Relaxed structures: ScInS2

In ScInS2, one S atom in 16 was replaced by P, Sb or Te. All runs used one cell of 32 atoms, in which the atoms and the lattice relaxed.

ScInS2 (P63/mmc), relaxed in r2SCAN:
{"group": "P6_3/mmc", "cell": {"a": 3.739, "c": 14.888}, "sites": [["In", "2d", "1/3", "2/3", 0.75], ["S", "4f", "1/3", "2/3", 0.0967], ["Sc", "2a", 0, 0, 0]]}

ScInS2 (P63/mmc), relaxed in r2SCAN+D3(BJ):
{"group": "P6_3/mmc", "cell": {"a": 3.709, "c": 14.793}, "sites": [["In", "2d", "1/3", "2/3", 0.75], ["S", "4f", "1/3", "2/3", 0.0976], ["Sc", "2a", 0, 0, 0]]}

ScInS2 (P63/mmc), relaxed in CAM-B3LYP+SOC:
{"group": "P6_3/mmc", "cell": {"a": 3.793, "c": 15.067}, "sites": [["In", "2c", "1/3", "2/3", 0.25], ["S", "4f", "1/3", "2/3", 0.5937], ["Sc", "2a", 0, 0, 0]]}

P substituting for S in ScInS2 (P63/mmc), 1 in 16, relaxed in r2SCAN (doubtful: the cells may differ in a second way, such as a distortion that only some of them made, so their differences needn't come from the stated change):
{"group": "P3m1", "cell": {"a": 7.496, "c": 15.201}, "sites": [["In", "1a", 0, 0, 0.2825], ["In", "1c", "2/3", "1/3", 0.7895], ["In", "3d", 0.0016, 0.5008, 0.2335], ["In", "3d", 0.1672, 0.3343, 0.7213], ["P", "1a", 0, 0, 0.6046], ["S", "1a", 0, 0, 0.9111], ["S", "1c", "2/3", "1/3", 0.1016], ["S", "1c", "2/3", "1/3", 0.4082], ["S", "3d", 0.0068, 0.5034, 0.5938], ["S", "3d", 0.1639, 0.3278, 0.4068], ["S", "3d", 0.1693, 0.3387, 0.0989], ["S", "3d", 0.5025, 0.005, 0.9115], ["Sc", "1b", "1/3", "2/3", 0.0006], ["Sc", "1b", "1/3", "2/3", 0.496], ["Sc", "3d", 0.3282, 0.1641, 0.0023], ["Sc", "3d", 0.3364, 0.1682, 0.5005]]}

P substituting for S in ScInS2 (P63/mmc), 1 in 16, relaxed in PBEsol:
{"group": "P3m1", "cell": {"a": 7.367, "c": 14.535}, "sites": [["In", "1a", 0, 0, 0.2505], ["In", "1c", "2/3", "1/3", 0.7647], ["In", "3d", 0.1653, 0.3306, 0.7374], ["In", "3d", 0.5009, 0.0018, 0.2502], ["P", "1a", 0, 0, 0.608], ["S", "1a", 0, 0, 0.9005], ["S", "1c", "2/3", "1/3", 0.0991], ["S", "1c", "2/3", "1/3", 0.4027], ["S", "3d", 0.0003, 0.5001, 0.9017], ["S", "3d", 0.0023, 0.5011, 0.5998], ["S", "3d", 0.1661, 0.3321, 0.4017], ["S", "3d", 0.167, 0.334, 0.0997], ["Sc", "1b", "1/3", "2/3", 0.4991], ["Sc", "1b", "1/3", "2/3", 0.9998], ["Sc", "3d", 0.332, 0.166, 0.9994], ["Sc", "3d", 0.3321, 0.1661, 0.5019]]}

P substituting for S in ScInS2 (P63/mmc), 1 in 16, relaxed in r2SCAN+D3(BJ) (doubtful: the cells may differ in a second way, such as a distortion that only some of them made, so their differences needn't come from the stated change):
{"group": "P3m1", "cell": {"a": 7.438, "c": 14.765}, "sites": [["In", "1a", 0, 0, 0.2673], ["In", "1c", "2/3", "1/3", 0.7772], ["In", "3d", 0.1661, 0.3321, 0.7307], ["In", "3d", 0.5005, 0.001, 0.2428], ["P", "1a", 0, 0, 0.607], ["S", "1a", 0, 0, 0.9042], ["S", "1c", "2/3", "1/3", 0.1], ["S", "1c", "2/3", "1/3", 0.4045], ["S", "3d", 0.0046, 0.5023, 0.5973], ["S", "3d", 0.165, 0.3301, 0.4033], ["S", "3d", 0.168, 0.3361, 0.0994], ["S", "3d", 0.5011, 0.0022, 0.9054], ["Sc", "1b", "1/3", "2/3", 0.0001], ["Sc", "1b", "1/3", "2/3", 0.4976], ["Sc", "3d", 0.3299, 0.1649, 0.0005], ["Sc", "3d", 0.3342, 0.1671, 0.5013]]}

Sb substituting for S in ScInS2 (P63/mmc), 1 in 16, relaxed in r2SCAN (doubtful: the cells may differ in a second way, such as a distortion that only some of them made, so their differences needn't come from the stated change):
{"group": "P3m1", "cell": {"a": 7.483, "c": 15.479}, "sites": [["In", "1a", 0, 0, 0.2893], ["In", "1c", "2/3", "1/3", 0.7146], ["In", "3d", 0.0053, 0.5026, 0.2239], ["In", "3d", 0.1869, 0.3737, 0.7586], ["S", "1a", 0, 0, 0.9063], ["S", "1c", "2/3", "1/3", 0.0962], ["S", "1c", "2/3", "1/3", 0.4056], ["S", "3d", 0.1644, 0.3288, 0.41], ["S", "3d", 0.1672, 0.3344, 0.0941], ["S", "3d", 0.5001, 0.0003, 0.5926], ["S", "3d", 0.5007, 0.0014, 0.9097], ["Sb", "1a", 0, 0, 0.6378], ["Sc", "1b", "1/3", "2/3", 0.4989], ["Sc", "1b", "1/3", "2/3", 0.9997], ["Sc", "3d", 0.3308, 0.1654, 0.9981], ["Sc", "3d", 0.3444, 0.1722, 0.4969]]}

Sb substituting for S in ScInS2 (P63/mmc), 1 in 16, relaxed in PBEsol:
{"group": "P3m1", "cell": {"a": 7.388, "c": 14.764}, "sites": [["In", "1a", 0, 0, 0.2528], ["In", "1c", "2/3", "1/3", 0.7284], ["In", "3d", 0.0021, 0.501, 0.2458], ["In", "3d", 0.1838, 0.3676, 0.7567], ["S", "1a", 0, 0, 0.9024], ["S", "1c", "2/3", "1/3", 0.0997], ["S", "1c", "2/3", "1/3", 0.3962], ["S", "3d", 0.166, 0.3319, 0.1001], ["S", "3d", 0.1662, 0.3324, 0.4], ["S", "3d", 0.5, 0.0001, 0.9063], ["S", "3d", 0.5006, 0.0012, 0.5928], ["Sb", "1a", 0, 0, 0.6286], ["Sc", "1b", "1/3", "2/3", 0.0028], ["Sc", "1b", "1/3", "2/3", 0.4964], ["Sc", "3d", 0.332, 0.166, 0.0013], ["Sc", "3d", 0.3412, 0.1706, 0.4945]]}

Sb substituting for S in ScInS2 (P63/mmc), 1 in 16, relaxed in r2SCAN+D3(BJ) (doubtful: the cells may differ in a second way, such as a distortion that only some of them made, so their differences needn't come from the stated change):
{"group": "P3m1", "cell": {"a": 7.433, "c": 15.138}, "sites": [["In", "1a", 0, 0, 0.2768], ["In", "1c", "2/3", "1/3", 0.7198], ["In", "3d", 0.0039, 0.5019, 0.2331], ["In", "3d", 0.1865, 0.373, 0.7588], ["S", "1a", 0, 0, 0.9042], ["S", "1c", "2/3", "1/3", 0.0984], ["S", "1c", "2/3", "1/3", 0.4004], ["S", "3d", 0.1651, 0.3303, 0.4047], ["S", "3d", 0.1667, 0.3334, 0.097], ["S", "3d", 0.5004, 0.0008, 0.5922], ["S", "3d", 0.5006, 0.0012, 0.908], ["Sb", "1a", 0, 0, 0.6357], ["Sc", "1b", "1/3", "2/3", 0.0013], ["Sc", "1b", "1/3", "2/3", 0.4974], ["Sc", "3d", 0.3311, 0.1655, 0.9998], ["Sc", "3d", 0.3428, 0.1714, 0.4951]]}

Sb substituting for S in ScInS2 (P63/mmc), 1 in 16, relaxed in HSE06 (doubtful: the cells may differ in a second way, such as a distortion that only some of them made, so their differences needn't come from the stated change):
{"group": "P3m1", "cell": {"a": 7.479, "c": 15.52}, "sites": [["In", "1a", 0, 0, 0.2887], ["In", "1c", "2/3", "1/3", 0.7152], ["In", "3d", 0.0058, 0.5029, 0.2246], ["In", "3d", 0.1853, 0.3706, 0.759], ["S", "1a", 0, 0, 0.9065], ["S", "1c", "2/3", "1/3", 0.0954], ["S", "1c", "2/3", "1/3", 0.4054], ["S", "3d", 0.1646, 0.3291, 0.4105], ["S", "3d", 0.1671, 0.3342, 0.0933], ["S", "3d", 0.5004, 0.0008, 0.5918], ["S", "3d", 0.5008, 0.0016, 0.9104], ["Sb", "1a", 0, 0, 0.6361], ["Sc", "1b", "1/3", "2/3", 0.4995], ["Sc", "1b", "1/3", "2/3", 0.9996], ["Sc", "3d", 0.3311, 0.1655, 0.9983], ["Sc", "3d", 0.3448, 0.1724, 0.4966]]}

Te substituting for S in ScInS2 (P63/mmc), 1 in 16, relaxed in r2SCAN (doubtful: the cells may differ in a second way, such as a distortion that only some of them made, so their differences needn't come from the stated change):
{"group": "P3m1", "cell": {"a": 7.513, "c": 15.354}, "sites": [["In", "1a", 0, 0, 0.2815], ["In", "1c", "2/3", "1/3", 0.707], ["In", "3d", 0.0048, 0.5024, 0.2338], ["In", "3d", 0.181, 0.362, 0.7674], ["S", "1a", 0, 0, 0.9048], ["S", "1c", "2/3", "1/3", 0.098], ["S", "1c", "2/3", "1/3", 0.3988], ["S", "3d", 0.1654, 0.3308, 0.4043], ["S", "3d", 0.1663, 0.3325, 0.0962], ["S", "3d", 0.5003, 0.0006, 0.9118], ["S", "3d", 0.501, 0.0019, 0.5879], ["Sc", "1b", "1/3", "2/3", 0.0034], ["Sc", "1b", "1/3", "2/3", 0.4962], ["Sc", "3d", 0.3322, 0.1661, 0.0018], ["Sc", "3d", 0.3441, 0.1721, 0.4936], ["Te", "1a", 0, 0, 0.6199]]}

Te substituting for S in ScInS2 (P63/mmc), 1 in 16, relaxed in PBEsol:
{"group": "P3m1", "cell": {"a": 7.396, "c": 14.91}, "sites": [["In", "1a", 0, 0, 0.2508], ["In", "1c", "2/3", "1/3", 0.7169], ["In", "3d", 0.0036, 0.5018, 0.2471], ["In", "3d", 0.1813, 0.3627, 0.7652], ["S", "1a", 0, 0, 0.9017], ["S", "1c", "2/3", "1/3", 0.1001], ["S", "1c", "2/3", "1/3", 0.3937], ["S", "3d", 0.0007, 0.5003, 0.9092], ["S", "3d", 0.165, 0.3301, 0.1002], ["S", "3d", 0.1664, 0.3329, 0.399], ["S", "3d", 0.5011, 0.0022, 0.5898], ["Sc", "1b", "1/3", "2/3", 0.0049], ["Sc", "1b", "1/3", "2/3", 0.4952], ["Sc", "3d", 0.3332, 0.1666, 0.0029], ["Sc", "3d", 0.3422, 0.1711, 0.4924], ["Te", "1a", 0, 0, 0.6191]]}

Te substituting for S in ScInS2 (P63/mmc), 1 in 16, relaxed in r2SCAN+D3(BJ) (doubtful: the cells may differ in a second way, such as a distortion that only some of them made, so their differences needn't come from the stated change):
{"group": "P3m1", "cell": {"a": 7.46, "c": 15.118}, "sites": [["In", "1a", 0, 0, 0.2694], ["In", "1c", "2/3", "1/3", 0.7113], ["In", "3d", 0.004, 0.502, 0.2404], ["In", "3d", 0.1813, 0.3625, 0.7671], ["S", "1a", 0, 0, 0.903], ["S", "1c", "2/3", "1/3", 0.0994], ["S", "1c", "2/3", "1/3", 0.3954], ["S", "3d", 0.1657, 0.3313, 0.0984], ["S", "3d", 0.166, 0.3319, 0.4009], ["S", "3d", 0.5001, 0.0002, 0.9105], ["S", "3d", 0.5012, 0.0023, 0.5883], ["Sc", "1b", "1/3", "2/3", 0.0046], ["Sc", "1b", "1/3", "2/3", 0.4955], ["Sc", "3d", 0.3325, 0.1663, 0.0027], ["Sc", "3d", 0.3429, 0.1714, 0.4926], ["Te", "1a", 0, 0, 0.619]]}

Te substituting for S in ScInS2 (P63/mmc), 1 in 16, relaxed in HSE06 (doubtful: the cells may differ in a second way, such as a distortion that only some of them made, so their differences needn't come from the stated change):
{"group": "P3m1", "cell": {"a": 7.511, "c": 15.391}, "sites": [["In", "1a", 0, 0, 0.2794], ["In", "1c", "2/3", "1/3", 0.7066], ["In", "3d", 0.0054, 0.5027, 0.2355], ["In", "3d", 0.1795, 0.359, 0.7682], ["S", "1a", 0, 0, 0.9057], ["S", "1c", "2/3", "1/3", 0.0975], ["S", "1c", "2/3", "1/3", 0.3984], ["S", "3d", 0.1656, 0.3311, 0.4043], ["S", "3d", 0.1661, 0.3322, 0.0957], ["S", "3d", 0.5003, 0.0006, 0.9127], ["S", "3d", 0.5012, 0.0023, 0.5865], ["Sc", "1b", "1/3", "2/3", 0.0037], ["Sc", "1b", "1/3", "2/3", 0.4959], ["Sc", "3d", 0.3325, 0.1663, 0.0024], ["Sc", "3d", 0.3441, 0.1721, 0.4931], ["Te", "1a", 0, 0, 0.6178]]}

Te substituting for S in ScInS2 (P63/mmc), 1 in 16, relaxed in CAM-B3LYP+SOC (doubtful: the cells may differ in a second way, such as a distortion that only some of them made, so their differences needn't come from the stated change):
{"group": "P3m1", "cell": {"a": 7.6, "c": 16.141}, "sites": [["In", "1a", 0, 0, 0.3077], ["In", "1c", "2/3", "1/3", 0.7051], ["In", "3d", 0.0057, 0.5028, 0.2095], ["In", "3d", 0.18, 0.3599, 0.7594], ["S", "1a", 0, 0, 0.9082], ["S", "1c", "2/3", "1/3", 0.0891], ["S", "1c", "2/3", "1/3", 0.4176], ["S", "3d", 0.1633, 0.3266, 0.4222], ["S", "3d", 0.1676, 0.3353, 0.0864], ["S", "3d", 0.5003, 0.0005, 0.5934], ["S", "3d", 0.5011, 0.0022, 0.9135], ["Sc", "1b", "1/3", "2/3", 0.5029], ["Sc", "1b", "1/3", "2/3", 0.9962], ["Sc", "3d", 0.3317, 0.1658, 0.9947], ["Sc", "3d", 0.3474, 0.1737, 0.5032], ["Te", "1a", 0, 0, 0.6259]]}
